Relaxed structures: I4/mmm Cs2HgO2(001) on F-43m AlP(100)

8 cells of Cs2HgO2(001) on 10 of AlP(100), with [110] along [02-1]; the film is strained by −0.9% and −0.9% in the plane and +0.9% along its normal. The learned potential PET-MAD placed the film on the substrate, for up to three pairs of terminations. DFT then relaxed up to 6 Å on each side of the interface, with the rest of the substrate held and the rest of the film rigid, and the same atoms of each slab alone.

The interface (70 Al, 48 Cs, 24 Hg, 48 O and 70 P atoms), relaxed in r2SCAN+rVV10:
260
Lattice="-3.8633 11.59 0 -11.59 -3.8633 0 0 0 53.76" pbc="T T F"
Al -9.655 -1.929 7.132
P -5.792 -0.247 7.104
P -9.658 0.253 7.105
P -1.931 0.253 7.105
Al -13.518 1.935 7.132
Al -5.791 1.935 7.132
P -9.656 3.616 7.104
P -1.929 3.616 7.104
P -13.521 4.116 7.105
P -5.794 4.116 7.105
Al -9.655 5.798 7.132
P -13.519 7.479 7.104
P -5.792 7.479 7.104
P -9.658 7.98 7.105
Al -5.791 9.661 7.132
Al -11.589 -3.863 8.512
Al -11.59 -0.003 8.515
Al -7.725 0 8.512
Al -3.864 -0.003 8.515
Al -11.589 3.863 8.512
Al -7.727 3.86 8.515
Al -3.862 3.863 8.512
Al -11.59 7.724 8.515
Al -7.725 7.727 8.512
Al -3.864 7.724 8.515
P -11.573 -1.934 9.905
P -7.743 -1.933 9.902
P -11.607 1.93 9.902
P -7.709 1.929 9.905
P -3.88 1.931 9.902
P -11.573 5.792 9.905
P -7.743 5.794 9.902
P -3.846 5.792 9.905
P -7.709 9.656 9.905
P -3.88 9.657 9.902
Al -9.655 -1.931 11.28
Al -5.795 -1.933 11.255
Al -13.519 1.932 11.28
Al -9.658 1.931 11.255
Al -5.792 1.932 11.28
Al -1.932 1.931 11.255
Al -13.522 5.794 11.255
Al -9.656 5.796 11.28
Al -5.795 5.794 11.255
Al -5.792 9.659 11.28
P -9.658 0 12.632
P -5.795 0 12.632
P -1.932 0 12.632
P -13.522 3.863 12.632
P -9.658 3.863 12.632
P -5.795 3.863 12.632
P -1.932 3.863 12.632
P -13.522 7.727 12.632
P -9.658 7.727 12.632
P -5.795 7.727 12.632
Al -11.59 0 13.998
Al -7.727 0 13.998
Al -3.863 0 13.998
Al 0 0 13.998
Al -11.59 3.863 13.998
Al -7.727 3.863 13.998
Al -3.863 3.863 13.998
Al -11.59 7.727 13.998
Al -7.727 7.727 13.998
Al -3.863 7.727 13.998
P -11.59 -1.932 15.364
P -7.727 -1.932 15.364
P -11.59 1.932 15.364
P -7.727 1.932 15.364
P -3.863 1.932 15.364
P -11.59 5.795 15.364
P -7.727 5.795 15.364
P -3.863 5.795 15.364
P -7.727 9.658 15.364
P -3.863 9.658 15.364
Al -9.658 -1.932 16.73
Al -5.795 -1.932 16.73
Al -9.658 1.932 16.73
Al -5.795 1.932 16.73
Al -1.932 1.932 16.73
Al -13.522 5.795 16.73
Al -9.658 5.795 16.73
Al -5.795 5.795 16.73
Al -1.932 5.795 16.73
Al -5.795 9.658 16.73
P -9.658 0 18.095
P -5.795 0 18.095
P -1.932 0 18.095
P -13.522 3.863 18.095
P -9.658 3.863 18.095
P -5.795 3.863 18.095
P -1.932 3.863 18.095
P -13.522 7.727 18.095
P -9.658 7.727 18.095
P -5.795 7.727 18.095
Al -11.602 -0.024 19.438
Al -3.863 -0.002 19.434
Al -7.723 3.829 19.444
Al -11.576 7.75 19.441
Al -3.869 7.764 19.443
Al -7.715 -0.008 19.499
Al -0.011 0.006 19.498
Al -11.59 3.862 19.474
Al -3.863 3.878 19.461
Al -7.727 7.714 19.463
P -3.855 1.927 20.747
P -11.618 1.884 20.814
P -7.737 5.743 20.806
P -11.559 5.838 20.813
P -3.861 5.851 20.811
P -7.727 9.664 20.754
P -7.649 -1.966 20.895
P -11.661 -1.897 20.891
P -7.689 1.947 20.893
P -3.912 9.643 20.901
Al -9.655 -1.93 22.181
Al -9.702 1.892 22.209
Al -13.477 5.829 22.201
Al -9.634 5.794 22.244
Al -5.806 5.795 22.188
Al -1.955 5.789 22.241
Al -5.644 1.864 22.251
Al -2.104 1.868 22.306
Al -9.477 9.716 22.311
Al -5.958 9.726 22.286
Al -11.649 -0.127 23.048
Al -7.706 3.708 23.045
Al -3.883 7.852 22.968
Al -11.534 7.851 23.061
P -5.569 3.873 23.547
P -9.502 -0.029 23.592
P -9.849 3.83 23.589
P -13.338 3.892 23.57
P -6.003 7.705 23.568
P -13.688 7.751 23.576
P -5.886 0.02 23.657
P -1.838 -0.005 23.684
P -2.175 3.871 23.651
P -9.417 7.713 23.656
Al -3.87 0.131 24.802
O -3.873 0.302 26.482
Cs -0.637 1.453 26.739
Cs -7.107 -0.696 26.88
Cs -10.657 1.458 26.868
Cs -8.698 5.211 26.889
Cs -6.638 8.752 26.891
Cs -4.855 3.475 26.967
Cs -12.504 7.024 26.994
Cs -2.858 7.107 26.994
O -7.678 2.289 27.541
O -9.68 -1.59 27.61
O -11.557 4.233 27.574
O -1.908 4.172 27.566
O -5.774 6.126 27.608
O -9.584 8.179 27.564
O -3.931 10.052 27.551
Hg -3.849 0.292 28.531
Hg -7.693 2.275 29.493
Hg -11.568 4.212 29.527
Hg -1.917 4.171 29.516
Hg -9.616 8.133 29.513
Hg -3.906 10.037 29.502
Hg -9.677 -1.588 29.559
Hg -5.789 6.13 29.56
O -3.844 0.304 30.452
O -9.661 -1.589 31.526
O -7.69 2.258 31.467
O -11.586 4.199 31.493
O -1.945 4.168 31.488
O -5.794 6.132 31.525
O -9.641 8.099 31.485
O -3.891 10.018 31.475
Cs -6.757 -0.623 31.847
Cs -10.62 1.309 31.847
Cs -0.962 1.309 31.847
Cs -4.825 3.24 31.847
Cs -8.689 5.172 31.847
Cs -12.552 7.104 31.847
Cs -2.894 7.104 31.847
Cs -6.757 9.035 31.847
Cs -9.655 -1.589 34.356
Cs -3.86 0.343 34.356
Cs -7.723 2.274 34.356
Cs -11.587 4.206 34.356
Cs -1.928 4.206 34.356
Cs -5.792 6.138 34.356
Cs -9.655 8.069 34.356
Cs -3.86 10.001 34.356
O -6.756 -0.624 34.795
O -10.62 1.308 34.795
O -0.961 1.308 34.795
O -4.825 3.239 34.795
O -8.688 5.171 34.795
O -12.551 7.103 34.795
O -2.893 7.103 34.795
O -6.756 9.034 34.795
Hg -6.757 -0.624 36.779
Hg -10.621 1.308 36.779
Hg -0.962 1.308 36.779
Hg -4.826 3.24 36.779
Hg -8.689 5.171 36.779
Hg -12.552 7.103 36.779
Hg -2.894 7.103 36.779
Hg -6.757 9.035 36.779
O -6.757 -0.624 38.764
O -10.62 1.308 38.764
O -0.962 1.308 38.764
O -4.825 3.24 38.764
O -8.688 5.172 38.764
O -12.552 7.103 38.764
O -2.893 7.103 38.764
O -6.757 9.035 38.764
Cs -9.654 -1.589 39.202
Cs -3.859 0.343 39.202
Cs -7.723 2.275 39.202
Cs -11.586 4.206 39.202
Cs -1.928 4.206 39.202
Cs -5.791 6.138 39.202
Cs -9.654 8.07 39.202
Cs -3.859 10.001 39.202
Cs -6.757 -0.623 41.711
Cs -10.621 1.308 41.711
Cs -0.962 1.308 41.711
Cs -4.826 3.24 41.711
Cs -8.689 5.172 41.711
Cs -12.552 7.103 41.711
Cs -2.894 7.103 41.711
Cs -6.757 9.035 41.711
O -9.654 -1.59 42.149
O -3.859 0.342 42.149
O -7.722 2.273 42.149
O -11.585 4.205 42.149
O -1.927 4.205 42.149
O -5.79 6.137 42.149
O -9.654 8.069 42.149
O -3.859 10 42.149
Hg -9.651 -1.586 44.117
Hg -3.856 0.346 44.117
Hg -7.72 2.278 44.117
Hg -11.583 4.209 44.117
Hg -1.925 4.209 44.117
Hg -5.788 6.141 44.117
Hg -9.651 8.073 44.117
Hg -3.856 10.004 44.117
O -9.645 -1.582 46.082
O -3.85 0.35 46.082
O -7.713 2.282 46.082
O -11.576 4.213 46.082
O -1.918 4.213 46.082
O -5.781 6.145 46.082
O -9.645 8.077 46.082
O -3.85 10.008 46.082
Cs -6.752 -0.619 46.669
Cs -10.615 1.313 46.669
Cs -0.957 1.313 46.669
Cs -4.82 3.245 46.669
Cs -8.684 5.176 46.669
Cs -12.547 7.108 46.669
Cs -2.889 7.108 46.669
Cs -6.752 9.04 46.669

The strained slab of I4/mmm Cs2HgO2(001) alone (48 Cs, 24 Hg and 48 O atoms), relaxed in r2SCAN+rVV10:
120
Lattice="-3.8633 11.59 0 -11.59 -3.8633 0 0 0 33.6" pbc="T T F"
Cs -6.752 -0.623 6.986
Cs -10.616 1.308 6.985
Cs -0.956 1.307 6.986
Cs -4.82 3.241 6.986
Cs -8.684 5.171 6.985
Cs -12.544 7.103 6.985
Cs -2.889 7.103 6.985
Cs -6.751 9.035 6.985
O -9.646 -1.585 7.498
O -3.851 0.346 7.498
O -7.714 2.279 7.498
O -11.576 4.211 7.498
O -1.919 4.211 7.498
O -5.781 6.142 7.498
O -9.647 8.072 7.498
O -3.851 10.005 7.498
Hg -9.652 -1.591 9.465
Hg -3.856 0.34 9.465
Hg -7.72 2.272 9.464
Hg -11.583 4.204 9.464
Hg -1.925 4.204 9.464
Hg -5.788 6.136 9.464
Hg -9.652 8.067 9.464
Hg -3.856 9.999 9.464
O -9.657 -1.597 11.432
O -3.862 0.335 11.431
O -7.725 2.267 11.431
O -11.589 4.198 11.431
O -1.93 4.198 11.431
O -5.794 6.13 11.431
O -9.656 8.062 11.431
O -3.861 9.994 11.431
Cs -6.758 -0.63 11.88
Cs -10.621 1.301 11.88
Cs -0.963 1.301 11.88
Cs -4.826 3.233 11.88
Cs -8.69 5.165 11.88
Cs -12.553 7.096 11.88
Cs -2.895 7.096 11.88
Cs -6.758 9.028 11.88
Cs -9.656 -1.597 14.389
Cs -3.861 0.335 14.389
Cs -7.724 2.267 14.389
Cs -11.588 4.198 14.389
Cs -1.929 4.198 14.389
Cs -5.793 6.13 14.389
Cs -9.656 8.062 14.389
Cs -3.861 9.993 14.389
O -6.757 -0.631 14.828
O -10.621 1.3 14.828
O -0.962 1.3 14.828
O -4.826 3.232 14.828
O -8.689 5.164 14.828
O -12.552 7.095 14.828
O -2.894 7.095 14.828
O -6.757 9.027 14.828
Hg -6.758 -0.631 16.812
Hg -10.622 1.301 16.812
Hg -0.963 1.301 16.812
Hg -4.827 3.232 16.812
Hg -8.69 5.164 16.812
Hg -12.553 7.096 16.812
Hg -2.895 7.096 16.812
Hg -6.758 9.027 16.812
O -6.758 -0.631 18.797
O -10.621 1.301 18.797
O -0.963 1.301 18.797
O -4.826 3.232 18.797
O -8.689 5.164 18.797
O -12.553 7.096 18.797
O -2.894 7.096 18.797
O -6.758 9.027 18.797
Cs -9.655 -1.596 19.235
Cs -3.86 0.336 19.235
Cs -7.724 2.267 19.235
Cs -11.587 4.199 19.235
Cs -1.929 4.199 19.235
Cs -5.792 6.131 19.235
Cs -9.655 8.062 19.235
Cs -3.86 9.994 19.235
Cs -6.758 -0.631 21.743
Cs -10.622 1.301 21.743
Cs -0.963 1.301 21.743
Cs -4.827 3.233 21.743
Cs -8.69 5.164 21.743
Cs -12.553 7.096 21.743
Cs -2.895 7.096 21.743
Cs -6.758 9.028 21.743
O -9.655 -1.597 22.182
O -3.86 0.334 22.182
O -7.723 2.266 22.182
O -11.586 4.198 22.182
O -1.928 4.198 22.182
O -5.792 6.129 22.182
O -9.655 8.061 22.182
O -3.86 9.993 22.182
Hg -9.652 -1.593 24.15
Hg -3.857 0.339 24.15
Hg -7.721 2.27 24.15
Hg -11.584 4.202 24.15
Hg -1.926 4.202 24.15
Hg -5.789 6.133 24.15
Hg -9.652 8.065 24.15
Hg -3.857 9.997 24.15
O -9.646 -1.589 26.115
O -3.851 0.342 26.115
O -7.714 2.274 26.115
O -11.577 4.206 26.115
O -1.919 4.206 26.115
O -5.782 6.137 26.115
O -9.646 8.069 26.115
O -3.851 10.001 26.115
Cs -6.753 -0.626 26.702
Cs -10.616 1.306 26.702
Cs -0.958 1.306 26.702
Cs -4.821 3.237 26.702
Cs -8.685 5.169 26.702
Cs -12.548 7.101 26.702
Cs -2.89 7.101 26.702
Cs -6.753 9.033 26.702

The interface (70 Al, 48 Cs, 24 Hg, 48 O and 70 P atoms), relaxed in r2SCAN+rVV10:
260
Lattice="-3.8633 11.59 0 -11.59 -3.8633 0 0 0 56" pbc="T T F"
P -5.793 -0.013 6.742
P -9.656 3.85 6.742
P -1.93 3.85 6.742
P -13.52 7.714 6.742
P -5.793 7.714 6.742
Al -12.085 0.002 8.438
Al -7.234 -0.001 8.434
Al -4.359 0.002 8.438
Al -11.097 3.862 8.434
Al -8.222 3.865 8.438
Al -3.37 3.862 8.434
Al -14.96 7.725 8.434
Al -12.085 7.729 8.438
Al -7.234 7.725 8.434
Al -4.359 7.729 8.438
P -11.588 -1.932 9.706
P -7.73 -1.929 9.709
P -11.594 1.934 9.709
P -7.725 1.931 9.706
P -3.867 1.934 9.709
P -11.588 5.794 9.706
P -7.73 5.797 9.709
P -3.861 5.794 9.706
P -7.725 9.658 9.706
P -3.867 9.661 9.709
Al -9.658 -1.901 11.089
Al -9.657 1.899 11.085
Al -1.93 1.899 11.085
Al -13.521 1.963 11.089
Al -5.795 1.963 11.089
Al -13.52 5.763 11.085
Al -9.658 5.826 11.089
Al -5.794 5.763 11.085
Al -9.657 9.626 11.085
Al -5.795 9.689 11.089
P -5.794 -0.003 12.426
P -9.658 3.861 12.426
P -1.931 3.861 12.426
P -13.521 7.724 12.426
P -5.794 7.724 12.426
P -9.659 0 12.465
P -1.932 0 12.465
P -13.522 3.864 12.465
P -5.795 3.864 12.465
P -9.659 7.727 12.465
Al -11.59 0 13.806
Al -7.727 0 13.806
Al -3.863 0 13.806
Al 0 0 13.806
Al -11.59 3.863 13.806
Al -7.727 3.863 13.806
Al -3.863 3.863 13.806
Al -11.59 7.727 13.806
Al -7.727 7.727 13.806
Al -3.863 7.727 13.806
P -11.59 -1.932 15.172
P -7.727 -1.932 15.172
P -11.59 1.932 15.172
P -7.727 1.932 15.172
P -3.863 1.932 15.172
P -11.59 5.795 15.172
P -7.727 5.795 15.172
P -3.863 5.795 15.172
P -7.727 9.658 15.172
P -3.863 9.658 15.172
Al -9.658 -1.932 16.538
Al -5.795 -1.932 16.538
Al -9.658 1.932 16.538
Al -5.795 1.932 16.538
Al -1.932 1.932 16.538
Al -13.522 5.795 16.538
Al -9.658 5.795 16.538
Al -5.795 5.795 16.538
Al -1.932 5.795 16.538
Al -5.795 9.658 16.538
P -9.658 0 17.904
P -5.795 0 17.904
P -1.932 0 17.904
P -13.522 3.863 17.904
P -9.658 3.863 17.904
P -5.795 3.863 17.904
P -1.932 3.863 17.904
P -13.522 7.727 17.904
P -9.658 7.727 17.904
P -5.795 7.727 17.904
Al -11.59 0 19.27
Al -7.727 0 19.27
Al -3.863 0 19.27
Al 0 0 19.27
Al -11.59 3.863 19.27
Al -7.727 3.863 19.27
Al -3.863 3.863 19.27
Al -11.59 7.727 19.27
Al -7.727 7.727 19.27
Al -3.863 7.727 19.27
P -7.726 -1.931 20.625
P -11.591 1.931 20.626
P -7.725 1.937 20.645
P -3.859 1.932 20.629
P -11.591 5.792 20.638
P -7.723 5.796 20.626
P -3.869 9.658 20.628
P -11.59 -1.935 20.655
P -3.862 5.795 20.657
P -7.732 9.661 20.655
Al -9.636 -1.936 22.005
Al -5.82 -1.926 22.012
Al -13.5 1.922 22.011
Al -9.673 1.939 21.996
Al -5.778 1.945 21.997
Al -1.949 1.924 22.013
Al -13.535 5.787 21.99
Al -9.646 5.792 21.989
Al -5.814 5.803 22.01
Al -5.782 9.666 22.007
P -9.646 0.009 23.371
P -5.81 0.023 23.381
P -1.938 -0.004 23.414
P -13.517 3.863 23.38
P -9.665 3.87 23.381
P -5.79 3.871 23.393
P -1.921 3.85 23.402
P -13.508 7.708 23.373
P -9.679 7.713 23.372
P -5.805 7.74 23.396
Al -11.564 -3.375 24.634
Al -11.557 -0.504 24.643
Al -3.898 -0.504 24.647
Al -7.733 3.376 24.642
Al -3.854 4.381 24.648
Al -3.861 7.231 24.633
Al -7.762 8.223 24.633
Al -7.737 0.517 24.663
Al -11.592 4.366 24.656
Al -11.592 7.21 24.669
P -11.367 -1.947 26.328
P -7.982 9.645 26.331
P -7.789 1.966 26.365
P -11.593 5.776 26.389
P -3.816 5.817 26.352
Cs -10.511 2.282 29.273
Cs -8.733 6.178 29.264
Cs -2.768 8.036 29.303
Cs -12.591 8.097 29.295
Cs -6.668 0.266 29.396
Cs -4.89 4.195 29.419
Cs -0.982 2.326 29.595
Cs -6.643 9.979 29.579
O -9.59 -0.599 30.115
O -3.863 1.315 30.143
O -7.739 3.268 30.104
O -11.523 5.167 30.092
O -1.86 5.235 30.12
O -5.752 7.075 30.117
O -9.645 8.985 30.117
O -3.759 10.957 30.125
Hg -7.719 3.249 32.049
Hg -11.543 5.169 32.038
Hg -9.604 -0.611 32.06
Hg -3.854 1.31 32.088
Hg -1.884 5.209 32.065
Hg -5.755 7.08 32.062
Hg -9.641 9.004 32.062
Hg -3.785 10.954 32.071
O -9.626 -0.626 34.03
O -7.696 3.232 34.021
O -11.559 5.169 34.011
O -1.905 5.169 34.034
O -5.761 7.094 34.032
O -9.628 9.029 34.032
O -3.827 10.959 34.04
O -3.833 1.302 34.056
Cs -6.727 0.338 34.429
Cs -10.591 2.27 34.429
Cs -0.932 2.27 34.429
Cs -4.796 4.201 34.429
Cs -8.659 6.133 34.429
Cs -12.522 8.065 34.429
Cs -2.864 8.065 34.429
Cs -6.727 9.996 34.429
Cs -9.625 -0.628 36.938
Cs -3.83 1.303 36.938
Cs -7.694 3.235 36.938
Cs -11.557 5.167 36.938
Cs -1.899 5.167 36.938
Cs -5.762 7.098 36.938
Cs -9.625 9.03 36.938
Cs -3.83 10.962 36.938
O -6.727 0.337 37.376
O -10.59 2.269 37.376
O -0.932 2.269 37.376
O -4.795 4.2 37.376
O -8.659 6.132 37.376
O -12.522 8.064 37.376
O -2.864 8.064 37.376
O -6.727 9.995 37.376
Hg -6.728 0.337 39.36
Hg -10.591 2.269 39.36
Hg -0.933 2.269 39.36
Hg -4.796 4.201 39.36
Hg -8.659 6.133 39.36
Hg -12.523 8.064 39.36
Hg -2.864 8.064 39.36
Hg -6.728 9.996 39.36
O -6.727 0.337 41.345
O -10.591 2.269 41.345
O -0.932 2.269 41.345
O -4.795 4.201 41.345
O -8.659 6.133 41.345
O -12.522 8.064 41.345
O -2.864 8.064 41.345
O -6.727 9.996 41.345
Cs -9.625 -0.628 41.783
Cs -3.83 1.304 41.783
Cs -7.693 3.236 41.783
Cs -11.557 5.167 41.783
Cs -1.898 5.167 41.783
Cs -5.762 7.099 41.783
Cs -9.625 9.03 41.783
Cs -3.83 10.962 41.783
Cs -6.728 0.338 44.292
Cs -10.591 2.269 44.292
Cs -0.933 2.269 44.292
Cs -4.796 4.201 44.292
Cs -8.66 6.133 44.292
Cs -12.523 8.064 44.292
Cs -2.865 8.064 44.292
Cs -6.728 9.996 44.292
O -9.624 -0.629 44.731
O -3.829 1.303 44.731
O -7.693 3.235 44.731
O -11.556 5.166 44.731
O -1.898 5.166 44.731
O -5.761 7.098 44.731
O -9.624 9.03 44.731
O -3.829 10.961 44.731
Hg -9.622 -0.625 46.699
Hg -3.827 1.307 46.699
Hg -7.69 3.238 46.699
Hg -11.554 5.17 46.699
Hg -1.895 5.17 46.699
Hg -5.758 7.102 46.699
Hg -9.622 9.034 46.699
Hg -3.827 10.965 46.699
O -9.615 -0.621 48.664
O -3.82 1.311 48.664
O -7.684 3.242 48.664
O -11.547 5.174 48.664
O -1.889 5.174 48.664
O -5.752 7.106 48.664
O -9.615 9.037 48.664
O -3.82 10.969 48.664
Cs -6.723 0.342 49.251
Cs -10.586 2.274 49.251
Cs -0.928 2.274 49.251
Cs -4.791 4.206 49.251
Cs -8.654 6.138 49.251
Cs -12.518 8.069 49.251
Cs -2.859 8.069 49.251
Cs -6.723 10.001 49.251
